Relaxed structures from a DFT study of hexafluoroacetylacetone (enol) adsorbed on bare Cu(111)

They can include metastable forms and reference structures, such as a clean host or a free molecule. Learned potentials proposed many of the starting structures, and made any amorphous part.

A slab (C5Cu64F6H2O2), relaxed in r2SCAN+rVV10 with the first 32 atoms held:
79
Lattice="10.07 0 0 -5.035 8.7209 0 0 0 27" pbc="T T F"
Cu 0 1.454 5
Cu 2.518 1.454 5
Cu 5.035 1.454 5
Cu 7.553 1.454 5
Cu -1.259 3.634 5
Cu 1.259 3.634 5
Cu 3.776 3.634 5
Cu 6.294 3.634 5
Cu -2.518 5.814 5
Cu 0 5.814 5
Cu 2.518 5.814 5
Cu 5.035 5.814 5
Cu -3.776 7.994 5
Cu -1.259 7.994 5
Cu 1.259 7.994 5
Cu 3.776 7.994 5
Cu 1.259 0.727 7.056
Cu 3.776 0.727 7.056
Cu 6.294 0.727 7.056
Cu 8.811 0.727 7.056
Cu 0 2.907 7.056
Cu 2.518 2.907 7.056
Cu 5.035 2.907 7.056
Cu 7.553 2.907 7.056
Cu -1.259 5.087 7.056
Cu 1.259 5.087 7.056
Cu 3.776 5.087 7.056
Cu 6.294 5.087 7.056
Cu -2.518 7.267 7.056
Cu 0 7.267 7.056
Cu 2.518 7.267 7.056
Cu 5.035 7.267 7.056
Cu 2.499 0.008 9.106
Cu 7.513 0.02 9.085
Cu 10.041 0.03 9.073
Cu 1.222 2.209 9.078
Cu 3.764 2.179 9.121
Cu 6.237 2.183 9.129
Cu 8.774 2.21 9.077
Cu -0.044 4.407 9.112
Cu 2.488 4.369 9.08
Cu 5.005 4.374 9.09
Cu 7.521 4.377 9.088
Cu -1.281 6.568 9.131
Cu 1.22 6.557 9.1
Cu 3.743 6.561 9.088
Cu 6.264 6.56 9.086
Cu 4.992 0.009 9.184
Cu -0.055 1.495 11.101
Cu 2.434 1.503 11.075
Cu 7.543 1.497 11.101
Cu -1.306 3.659 11.118
Cu 1.213 3.669 11.098
Cu 3.751 3.655 11.109
Cu 6.254 3.654 11.127
Cu -2.601 5.799 11.098
Cu 2.526 5.795 11.087
Cu 4.999 5.826 11.121
Cu -3.863 8.015 11.099
Cu 1.334 8.004 11.103
Cu 3.779 8.024 11.091
Cu -0.024 5.843 11.223
Cu -1.42 7.998 11.22
Cu 5.014 1.477 11.277
C 0.156 6.665 13.096
O 1.305 7.53 13.149
O 4.812 0.924 13.247
C -1.102 7.396 13.315
C 3.843 0.066 13.428
H 0.995 8.417 13.461
F 2.275 1.851 13.661
H -1.95 6.811 13.652
F 1.492 4.873 13.915
F -3.509 8.563 14.028
C 2.611 0.631 14.132
F -0.666 4.699 14.123
C 0.362 5.569 14.127
F 2.877 0.781 15.435
F 0.45 6.074 15.374

A slab (C5Cu64F6H2O2), relaxed in r2SCAN+rVV10 with the first 32 atoms held:
79
Lattice="10.07 0 0 -5.035 8.7209 0 0 0 27" pbc="T T F"
Cu 0 1.454 5
Cu 2.518 1.454 5
Cu 5.035 1.454 5
Cu 7.553 1.454 5
Cu -1.259 3.634 5
Cu 1.259 3.634 5
Cu 3.776 3.634 5
Cu 6.294 3.634 5
Cu -2.518 5.814 5
Cu 0 5.814 5
Cu 2.518 5.814 5
Cu 5.035 5.814 5
Cu -3.776 7.994 5
Cu -1.259 7.994 5
Cu 1.259 7.994 5
Cu 3.776 7.994 5
Cu 1.259 0.727 7.056
Cu 3.776 0.727 7.056
Cu 6.294 0.727 7.056
Cu 8.811 0.727 7.056
Cu 0 2.907 7.056
Cu 2.518 2.907 7.056
Cu 5.035 2.907 7.056
Cu 7.553 2.907 7.056
Cu -1.259 5.087 7.056
Cu 1.259 5.087 7.056
Cu 3.776 5.087 7.056
Cu 6.294 5.087 7.056
Cu -2.518 7.267 7.056
Cu 0 7.267 7.056
Cu 2.518 7.267 7.056
Cu 5.035 7.267 7.056
Cu 2.487 0.015 9.073
Cu 5 0.026 9.087
Cu 7.523 0.018 9.085
Cu 10.038 0.009 9.073
Cu 1.225 2.205 9.081
Cu 3.738 2.218 9.109
Cu 6.261 2.201 9.085
Cu 8.784 2.216 9.105
Cu -0.037 4.403 9.127
Cu 2.47 4.389 9.144
Cu 4.981 4.373 9.114
Cu 7.535 4.37 9.117
Cu -1.27 6.557 9.112
Cu 1.234 6.553 9.129
Cu 3.734 6.556 9.088
Cu 6.261 6.551 9.084
Cu -0.049 1.417 11.081
Cu 2.472 1.445 11.095
Cu 4.989 1.491 11.127
Cu 7.503 1.488 11.113
Cu 1.182 3.575 11.099
Cu 6.242 3.65 11.112
Cu 5.016 5.845 11.101
Cu -2.564 5.85 11.098
Cu -3.811 8.015 11.104
Cu 3.744 8.047 11.096
Cu -1.314 8.051 11.117
Cu 1.215 8.092 11.098
Cu -1.311 3.628 11.19
Cu 3.718 3.635 11.205
Cu -0.044 5.934 11.208
Cu 2.54 5.903 11.178
O 0.1 3.844 12.88
C 2.564 5.515 13.162
O 2.858 4.128 13.335
C 0.058 5.125 13.257
C 1.189 5.94 13.348
H 2.021 3.66 13.506
F -2.3 5.013 13.651
H 1.044 6.946 13.728
F 4.818 5.954 13.769
F 3.406 7.609 13.884
C 3.534 6.274 14.036
C -1.135 5.514 14.114
F -1.281 6.845 14.223
F 3.344 6.01 15.341
F -0.983 5.022 15.356

A slab (C5Cu64F6H2O2), relaxed in r2SCAN+rVV10 with the first 32 atoms held:
79
Lattice="10.07 0 0 -5.035 8.7209 0 0 0 27" pbc="T T F"
Cu 0 1.454 5
Cu 2.518 1.454 5
Cu 5.035 1.454 5
Cu 7.553 1.454 5
Cu -1.259 3.634 5
Cu 1.259 3.634 5
Cu 3.776 3.634 5
Cu 6.294 3.634 5
Cu -2.518 5.814 5
Cu 0 5.814 5
Cu 2.518 5.814 5
Cu 5.035 5.814 5
Cu -3.776 7.994 5
Cu -1.259 7.994 5
Cu 1.259 7.994 5
Cu 3.776 7.994 5
Cu 1.259 0.727 7.056
Cu 3.776 0.727 7.056
Cu 6.294 0.727 7.056
Cu 8.811 0.727 7.056
Cu 0 2.907 7.056
Cu 2.518 2.907 7.056
Cu 5.035 2.907 7.056
Cu 7.553 2.907 7.056
Cu -1.259 5.087 7.056
Cu 1.259 5.087 7.056
Cu 3.776 5.087 7.056
Cu 6.294 5.087 7.056
Cu -2.518 7.267 7.056
Cu 0 7.267 7.056
Cu 2.518 7.267 7.056
Cu 5.035 7.267 7.056
Cu 2.481 0.023 9.097
Cu 4.997 0.023 9.098
Cu 7.514 0.024 9.099
Cu 10.033 0.023 9.097
Cu 1.22 2.203 9.098
Cu 3.737 2.202 9.1
Cu 6.255 2.2 9.098
Cu 8.773 2.204 9.098
Cu -0.038 4.383 9.096
Cu 2.478 4.382 9.096
Cu 4.996 4.382 9.094
Cu 7.517 4.384 9.094
Cu -1.295 6.563 9.095
Cu 1.22 6.563 9.096
Cu 3.737 6.564 9.096
Cu 6.258 6.563 9.096
Cu -0.049 1.484 11.13
Cu 2.464 1.481 11.129
Cu 4.981 1.481 11.131
Cu 7.505 1.486 11.135
Cu -1.306 3.665 11.127
Cu 1.208 3.663 11.128
Cu 3.727 3.665 11.122
Cu 6.249 3.663 11.115
Cu -2.563 5.843 11.127
Cu -0.049 5.842 11.13
Cu 2.467 5.842 11.122
Cu 4.989 5.843 11.116
Cu -3.822 8.022 11.125
Cu -1.308 8.02 11.125
Cu 1.21 8.021 11.127
Cu 3.728 8.024 11.121
F 3.957 7.752 14.027
H 5.524 0.089 14.115
O 4.67 1.458 14.097
F 3.988 4.04 14.096
F 6.081 4.611 14.21
C 5.571 2.276 14.329
O 1.382 8.357 14.256
C 7.276 0.608 14.43
C 6.952 1.936 14.442
F -0.479 1.062 14.509
H 7.709 2.688 14.603
C 5.163 3.73 14.639
C 8.679 0.116 14.745
F 5.057 3.871 15.972
F 3.718 8.499 16.042

A slab (C5Cu64F6H2O2), relaxed in rev-vdW-DF2 with the first 32 atoms held:
79
Lattice="10.204 0 0 -5.102 8.8369 0 0 0 27.3591" pbc="T T F"
Cu 0 1.473 5.066
Cu 2.551 1.473 5.066
Cu 5.102 1.473 5.066
Cu 7.653 1.473 5.066
Cu -1.276 3.682 5.066
Cu 1.276 3.682 5.066
Cu 3.826 3.682 5.066
Cu 6.378 3.682 5.066
Cu -2.551 5.891 5.066
Cu 0 5.891 5.066
Cu 2.551 5.891 5.066
Cu 5.102 5.891 5.066
Cu -3.826 8.1 5.066
Cu -1.276 8.1 5.066
Cu 1.276 8.1 5.066
Cu 3.826 8.1 5.066
Cu 1.276 0.737 7.15
Cu 3.826 0.737 7.15
Cu 6.378 0.737 7.15
Cu 8.928 0.737 7.15
Cu 0 2.946 7.15
Cu 2.551 2.946 7.15
Cu 5.102 2.946 7.15
Cu 7.653 2.946 7.15
Cu -1.276 5.155 7.15
Cu 1.276 5.155 7.15
Cu 3.826 5.155 7.15
Cu 6.378 5.155 7.15
Cu -2.551 7.364 7.15
Cu 0 7.364 7.15
Cu 2.552 7.364 7.15
Cu 5.102 7.364 7.15
Cu 2.536 0.003 9.221
Cu 7.618 0.018 9.201
Cu 10.178 0.028 9.19
Cu 1.24 2.237 9.193
Cu 3.819 2.205 9.237
Cu 6.325 2.209 9.246
Cu 8.896 2.237 9.196
Cu 2.524 4.423 9.196
Cu 5.076 4.429 9.209
Cu 7.625 4.431 9.204
Cu -0.04 4.467 9.235
Cu 1.238 6.64 9.22
Cu 3.797 6.645 9.206
Cu 6.35 6.644 9.203
Cu 5.061 0.008 9.306
Cu -1.292 6.653 9.252
Cu 2.475 1.515 11.213
Cu 7.65 1.513 11.248
Cu 1.235 3.712 11.244
Cu -2.631 5.869 11.241
Cu 2.565 5.865 11.229
Cu -3.908 8.117 11.243
Cu 1.362 8.105 11.238
Cu 3.837 8.126 11.239
Cu -0.046 1.511 11.251
Cu -1.315 3.706 11.266
Cu 3.804 3.696 11.258
Cu 6.342 3.696 11.277
Cu 5.07 5.899 11.271
Cu 5.085 1.493 11.422
Cu -0.021 5.928 11.394
Cu -1.435 8.098 11.365
C 0.147 6.806 13.283
O 1.291 7.674 13.311
O 4.897 0.935 13.462
C -1.119 7.534 13.491
C 3.912 0.092 13.649
H 0.956 8.593 13.573
H -1.972 6.942 13.829
F 2.362 1.906 13.937
F 1.506 5.019 14.123
F -0.67 4.829 14.331
C 0.361 5.713 14.328
F -3.516 8.72 14.272
C 2.69 0.665 14.38
F 0.442 6.237 15.58
F 2.978 0.779 15.695

A slab (C5Cu64F6H2O2), relaxed in vdW-DF2 with the first 32 atoms held:
79
Lattice="10.6168 0 0 -5.3084 9.1944 0 0 0 28.4661" pbc="T T F"
Cu 0 1.533 5.271
Cu 2.655 1.533 5.271
Cu 5.308 1.533 5.271
Cu 7.963 1.533 5.271
Cu -1.327 3.831 5.271
Cu 1.327 3.831 5.271
Cu 3.981 3.831 5.271
Cu 6.636 3.831 5.271
Cu -2.655 6.13 5.271
Cu 0 6.13 5.271
Cu 2.655 6.13 5.271
Cu 5.308 6.13 5.271
Cu -3.981 8.428 5.271
Cu -1.327 8.428 5.271
Cu 1.327 8.428 5.271
Cu 3.981 8.428 5.271
Cu 1.327 0.766 7.439
Cu 3.981 0.766 7.439
Cu 6.636 0.766 7.439
Cu 9.289 0.766 7.439
Cu 0 3.065 7.439
Cu 2.655 3.065 7.439
Cu 5.308 3.065 7.439
Cu 7.963 3.065 7.439
Cu -1.327 5.363 7.439
Cu 1.327 5.363 7.439
Cu 3.981 5.363 7.439
Cu 6.636 5.363 7.439
Cu -2.655 7.662 7.439
Cu 0 7.662 7.439
Cu 2.655 7.662 7.439
Cu 5.308 7.662 7.439
Cu -0.015 0.027 9.553
Cu 2.645 0.001 9.575
Cu 7.938 0.015 9.567
Cu 1.297 2.329 9.557
Cu 3.99 2.284 9.613
Cu 6.585 2.285 9.629
Cu 9.267 2.327 9.562
Cu 2.636 4.592 9.561
Cu 5.292 4.6 9.578
Cu 7.942 4.598 9.571
Cu -0.033 4.654 9.621
Cu -1.33 6.907 9.621
Cu 1.29 6.9 9.608
Cu 3.962 6.909 9.57
Cu 6.613 6.905 9.568
Cu 5.281 0.001 9.697
Cu -0.031 1.567 11.714
Cu 2.578 1.57 11.652
Cu 7.988 1.573 11.708
Cu 3.977 3.829 11.716
Cu 6.611 3.83 11.743
Cu -1.352 3.85 11.729
Cu 1.297 3.859 11.7
Cu -2.739 6.084 11.691
Cu 2.701 6.079 11.668
Cu 5.29 6.123 11.735
Cu -4.058 8.434 11.699
Cu 1.477 8.433 11.681
Cu 4.029 8.447 11.692
Cu -1.516 8.406 11.753
Cu 5.314 1.541 11.923
Cu -0.035 6.176 11.929
O 1.354 7.917 13.845
C 0.14 7.107 13.9
O 5.132 0.933 14.011
C -1.075 7.887 14.197
H 1.124 8.822 14.174
C 4.182 0.084 14.314
F 2.576 1.899 14.443
H -1.927 7.32 14.545
F 1.493 5.232 14.621
C 0.376 5.98 14.909
C 2.953 0.701 15.017
F -0.7 5.119 14.951
F -3.465 9.08 15.004
F 0.554 6.46 16.189
F 3.247 0.97 16.327
